Relaxed crystal structures

Ca4RuO6 (R-3c), relaxed in r2SCAN:
{"group": "R-3c", "cell": {"a": 9.36, "c": 11.047}, "sites": [["Ca", "6a", 0, 0, 0.25], ["Ca", "18e", 0.359, 0, 0.25], ["Ru", "6b", 0, 0, 0], ["O", "36f", 0.0331, 0.1914, 0.397]]}

RuIr2O6 (P42/mnm), relaxed in r2SCAN:
{"group": "P4_2/mnm", "cell": {"a": 4.486, "c": 9.441}, "sites": [["Ru", "2a", 0, 0, 0], ["Ir", "4e", 0, 0, 0.3329], ["O", "4f", 0.3074, 0.3074, 0], ["O", "8j", 0.3083, 0.3083, 0.3341]]}

Rh2RuO6 (P42/mnm), relaxed in r2SCAN:
{"group": "P4_2/mnm", "cell": {"a": 4.487, "c": 9.278}, "sites": [["Ru", "2a", 0, 0, 0], ["Rh", "4e", 0, 0, 0.333], ["O", "4f", 0.3015, 0.3015, 0], ["O", "8j", 0.3088, 0.3088, 0.3352]]}

RuOs2O6 (P42/mnm), relaxed in r2SCAN:
{"group": "P4_2/mnm", "cell": {"a": 4.478, "c": 9.487}, "sites": [["Ru", "2a", 0, 0, 0], ["Os", "4e", 0, 0, 0.3336], ["O", "4f", 0.3111, 0.3111, 0], ["O", "8j", 0.3045, 0.3045, 0.3313]]}

RuRe2O6 (Pbcn), relaxed in r2SCAN:
{"group": "Pbcn", "cell": {"a": 14.315, "b": 5.593, "c": 4.643}, "sites": [["Ru", "4c", 0, 0.1149, 0.25], ["Re", "8d", 0.1643, 0.3889, 0.7606], ["O", "8d", 0.0815, 0.3632, 0.4159], ["O", "8d", 0.0866, 0.1391, 0.9144], ["O", "8d", 0.2491, 0.1403, 0.6021]]}

RuO(OH) (Pmn21), relaxed in r2SCAN:
{"group": "Pmn2_1", "cell": {"a": 2.943, "b": 4.492, "c": 5.064}, "sites": [["Ru", "2a", 0, 0.2346, 0], ["O", "2a", 0, 0.4742, 0.3558], ["O", "2a", 0, 0.0205, 0.6501], ["H", "2a", 0, 0.2969, 0.4814]]}

RuOs2O6 (Pnnm), relaxed in r2SCAN:
{"group": "Pnnm", "cell": {"a": 13.444, "b": 4.49, "c": 3.166}, "sites": [["Ru", "2a", 0, 0, 0], ["Os", "4g", 0.3347, 0.0036, 0], ["O", "4g", 0.1034, 0.3107, 0], ["O", "4g", 0.4338, 0.3044, 0], ["O", "4g", 0.2317, 0.6962, 0]]}

RuOs2O6 (Pbcn), relaxed in r2SCAN:
{"group": "Pbcn", "cell": {"a": 14.127, "b": 5.586, "c": 4.693}, "sites": [["Ru", "4c", 0, 0.1186, 0.25], ["Os", "8d", 0.1651, 0.3803, 0.7563], ["O", "8d", 0.0816, 0.3683, 0.423], ["O", "8d", 0.0851, 0.1361, 0.9178], ["O", "8d", 0.2484, 0.1343, 0.5898]]}
